Relaxed structures from a DFT study of these cases:
- Al (Fm-3m)
- pseudomorphic Al on Pd(111)

They can include metastable forms and reference structures, such as a clean host or a free molecule. Learned potentials proposed many of the starting structures, and made any amorphous part.

Whole layers (AlPd8, net moment 2.7 μB), relaxed in r2SCAN+rVV10 with the first 2 atoms held:
9
Lattice="2.7509 0 0 1.3755 2.3824 0 0 0 37.7" pbc="T T F"
Pd 1.375 0.794 2
Pd 2.751 1.588 4.246
Pd 0 0 6.486
Pd 1.376 0.794 8.735
Pd 2.751 1.588 10.983
Pd 1.376 2.382 13.235
Pd 1.376 0.794 15.502
Pd 2.751 1.588 17.819
Al 1.376 2.382 19.827

Whole layers (AlPd8, net moment 2.8 μB), relaxed in r2SCAN+rVV10 with the first 2 atoms held:
9
Lattice="2.7509 0 0 1.3755 2.3824 0 0 0 37.7" pbc="T T F"
Pd 1.375 0.794 2
Pd 2.751 1.588 4.246
Pd 0 0 6.486
Pd 1.375 0.794 8.736
Pd 2.75 1.588 10.985
Pd 4.126 2.382 13.237
Pd 1.375 0.794 15.501
Pd 2.75 1.588 17.818
Al 1.374 0.794 19.824

Whole layers (AlPd8), relaxed in PBEsol with the first 2 atoms held:
9
Lattice="2.7403 0 0 1.3701 2.3732 0 0 0 37.5545" pbc="T T F"
Pd 1.37 0.791 1.992
Pd 2.74 1.582 4.23
Pd 0 0 6.459
Pd 1.37 0.791 8.694
Pd 2.74 1.582 10.928
Pd 0 0 13.169
Pd 1.37 0.791 15.42
Pd 2.741 1.582 17.724
Al 0 0 19.737

Whole layers (AlPd8), relaxed in rev-vdW-DF2 with the first 2 atoms held:
9
Lattice="2.769 0 0 1.3845 2.3981 0 0 0 37.9481" pbc="T T F"
Pd 1.385 0.799 2.013
Pd 2.769 1.599 4.274
Pd 0 0 6.527
Pd 1.385 0.799 8.785
Pd 2.769 1.599 11.042
Pd 0 0 13.307
Pd 1.385 0.799 15.582
Pd 2.769 1.599 17.911
Al 0 0 19.93

Whole layers (AlPd8, net moment 1.9 μB), relaxed in RPBE with the first 2 atoms held:
9
Lattice="2.8144 0 0 1.4072 2.4373 0 0 0 38.5694" pbc="T T F"
Pd 1.407 0.812 2.046
Pd 2.814 1.625 4.344
Pd 2.814 0 6.63
Pd 1.406 0.813 8.927
Pd 2.812 1.626 11.223
Pd 2.812 0.001 13.524
Pd 1.404 0.814 15.839
Pd 2.811 1.626 18.212
Al 2.812 0.002 20.236

Whole layers (Al2Pd8, net moment 2.8 μB), relaxed in r2SCAN+rVV10 with the first 2 atoms held:
10
Lattice="2.7509 0 0 1.3755 2.3824 0 0 0 37.7" pbc="T T F"
Pd 1.375 0.794 2
Pd 2.751 1.588 4.246
Pd 1.375 2.382 6.486
Pd 1.375 0.793 8.734
Pd 2.75 1.587 10.983
Pd 4.125 2.381 13.236
Pd 1.374 0.792 15.502
Pd 2.749 1.585 17.822
Al 4.124 2.38 19.779
Al 1.373 0.791 22.12

Whole layers (Al2Pd8, net moment 2.8 μB), relaxed in r2SCAN+rVV10 with the first 2 atoms held:
10
Lattice="2.7509 0 0 1.3755 2.3824 0 0 0 37.7" pbc="T T F"
Pd 1.375 0.794 2
Pd 2.751 1.588 4.246
Pd 0 0.001 6.486
Pd 1.376 0.795 8.735
Pd 2.752 1.59 10.984
Pd 0.001 0.002 13.237
Pd 1.377 0.796 15.503
Pd 2.752 1.591 17.83
Al 0.001 0.002 19.785
Al 2.752 1.59 22.135

Whole layers (Al2Pd8), relaxed in PBEsol with the first 2 atoms held:
10
Lattice="2.7403 0 0 1.3701 2.3732 0 0 0 37.5545" pbc="T T F"
Pd 1.37 0.791 1.992
Pd 2.74 1.582 4.23
Pd 1.37 2.372 6.46
Pd 1.369 0.79 8.694
Pd 2.739 1.58 10.929
Pd 4.109 2.371 13.172
Pd 1.368 0.788 15.422
Pd 2.738 1.579 17.73
Al 4.108 2.37 19.691
Al 1.368 0.788 22.05

Whole layers (Al2Pd8, net moment 0.2 μB), relaxed in rev-vdW-DF2 with the first 2 atoms held:
10
Lattice="2.769 0 0 1.3845 2.3981 0 0 0 37.9481" pbc="T T F"
Pd 1.385 0.799 2.013
Pd 2.769 1.599 4.274
Pd 0 0 6.527
Pd 1.385 0.799 8.784
Pd 2.769 1.599 11.043
Pd 0 0 13.309
Pd 1.385 0.8 15.584
Pd 2.769 1.599 17.917
Al 0 0 19.88
Al 1.385 0.8 22.255

Whole layers (Al2Pd8, net moment 2 μB), relaxed in RPBE with the first 2 atoms held:
10
Lattice="2.8144 0 0 1.4072 2.4373 0 0 0 38.5694" pbc="T T F"
Pd 1.407 0.812 2.046
Pd 2.814 1.625 4.344
Pd 0 0 6.633
Pd 1.407 0.813 8.93
Pd 2.815 1.625 11.228
Pd 0.001 0.001 13.531
Pd 1.408 0.814 15.847
Pd 2.816 1.626 18.225
Al 0.001 0.001 20.198
Al 1.409 0.814 22.578

Whole layers (Al3Pd8, net moment 2.8 μB), relaxed in r2SCAN+rVV10 with the first 2 atoms held:
11
Lattice="2.7509 0 0 1.3755 2.3824 0 0 0 37.7" pbc="T T F"
Pd 1.375 0.794 2
Pd 2.751 1.588 4.246
Pd 0 0 6.486
Pd 1.377 0.796 8.734
Pd 2.753 1.591 10.982
Pd 0.004 0.003 13.234
Pd 1.381 0.798 15.496
Pd 2.757 1.593 17.817
Al 0.007 0.004 19.76
Al 1.382 0.799 22.045
Al 2.757 1.593 24.381

Whole layers (Al3Pd8, net moment 2.8 μB), relaxed in r2SCAN+rVV10 with the first 2 atoms held:
11
Lattice="2.7509 0 0 1.3755 2.3824 0 0 0 37.7" pbc="T T F"
Pd 1.375 0.794 2
Pd 2.751 1.588 4.246
Pd 0.001 0.001 6.486
Pd 1.379 0.797 8.735
Pd 2.756 1.592 10.984
Pd 0.007 0.005 13.236
Pd 1.384 0.8 15.499
Pd 2.761 1.595 17.819
Al 0.011 0.007 19.766
Al 1.386 0.801 22.057
Al 0.011 0.007 24.402

Whole layers (Al3Pd8), relaxed in PBEsol with the first 2 atoms held:
11
Lattice="2.7403 0 0 1.3701 2.3732 0 0 0 37.5545" pbc="T T F"
Pd 1.37 0.791 1.992
Pd 2.74 1.582 4.23
Pd 0 0 6.459
Pd 1.371 0.792 8.693
Pd 2.741 1.583 10.927
Pd 0.001 0.001 13.169
Pd 1.371 0.792 15.416
Pd 2.741 1.583 17.723
Al 0.001 0.001 19.673
Al 1.371 0.793 21.981
Al 2.741 1.584 24.343

Whole layers (Al3Pd8), relaxed in rev-vdW-DF2 with the first 2 atoms held:
11
Lattice="2.769 0 0 1.3845 2.3981 0 0 0 37.9481" pbc="T T F"
Pd 1.385 0.799 2.013
Pd 2.769 1.599 4.274
Pd 0 0 6.527
Pd 1.385 0.799 8.784
Pd 2.769 1.599 11.042
Pd 0 0 13.307
Pd 1.385 0.799 15.58
Pd 2.769 1.599 17.911
Al 0 0 19.861
Al 1.385 0.799 22.174
Al 2.77 1.599 24.553

Whole layers (Al3Pd8, net moment 2 μB), relaxed in RPBE with the first 2 atoms held:
11
Lattice="2.8144 0 0 1.4072 2.4373 0 0 0 38.5694" pbc="T T F"
Pd 1.407 0.812 2.046
Pd 2.814 1.625 4.344
Pd 4.221 2.436 6.632
Pd 1.406 0.811 8.929
Pd 2.812 1.623 11.226
Pd 4.219 2.435 13.529
Pd 1.404 0.81 15.841
Pd 2.811 1.623 18.217
Al 4.219 2.435 20.174
Al 1.404 0.811 22.491
Al 2.811 1.623 24.862

Whole layers (AlPd8, net moment 2.3 μB), relaxed in r2SCAN+rVV10 with the first 2 atoms held:
9
Lattice="2.7509 0 0 1.3755 2.3824 0 0 0 37.7" pbc="T T F"
Pd 1.375 0.794 2
Pd 2.751 1.588 4.246
Pd 0 0 6.484
Pd 1.375 0.794 8.732
Pd 2.751 1.588 10.983
Pd 0 0 13.249
Pd 1.375 0.794 15.569
Al 2.751 1.588 17.501
Pd 0 0 19.437

Whole layers (AlPd8, net moment 2.3 μB), relaxed in r2SCAN+rVV10 with the first 2 atoms held:
9
Lattice="2.7509 0 0 1.3755 2.3824 0 0 0 37.7" pbc="T T F"
Pd 1.375 0.794 2
Pd 2.751 1.588 4.246
Pd 0 0 6.484
Pd 1.376 0.794 8.732
Pd 2.751 1.588 10.985
Pd 0 0 13.25
Pd 1.376 0.794 15.575
Al 2.751 1.588 17.506
Pd 1.376 0.794 19.436

Whole layers (AlPd8), relaxed in PBEsol with the first 2 atoms held:
9
Lattice="2.7403 0 0 1.3701 2.3732 0 0 0 37.5545" pbc="T T F"
Pd 1.37 0.791 1.992
Pd 2.74 1.582 4.23
Pd 0 0 6.458
Pd 1.37 0.791 8.693
Pd 2.741 1.582 10.933
Pd 0 0 13.183
Pd 1.37 0.791 15.49
Al 2.741 1.582 17.426
Pd 0 0 19.365

Whole layers (AlPd8), relaxed in rev-vdW-DF2 with the first 2 atoms held:
9
Lattice="2.769 0 0 1.3845 2.3981 0 0 0 37.9481" pbc="T T F"
Pd 1.385 0.799 2.013
Pd 2.769 1.599 4.274
Pd 0 0 6.526
Pd 1.385 0.799 8.784
Pd 2.769 1.599 11.047
Pd 0 0 13.322
Pd 1.385 0.799 15.654
Al 2.769 1.599 17.589
Pd 0 0 19.529

Whole layers (AlPd8, net moment 1.6 μB), relaxed in RPBE with the first 2 atoms held:
9
Lattice="2.8144 0 0 1.4072 2.4373 0 0 0 38.5694" pbc="T T F"
Pd 1.407 0.812 2.046
Pd 2.814 1.625 4.344
Pd 0 0 6.631
Pd 1.407 0.812 8.928
Pd 2.815 1.625 11.229
Pd 0 0 13.544
Pd 1.408 0.813 15.922
Al 2.815 1.625 17.869
Pd 0 0 19.823
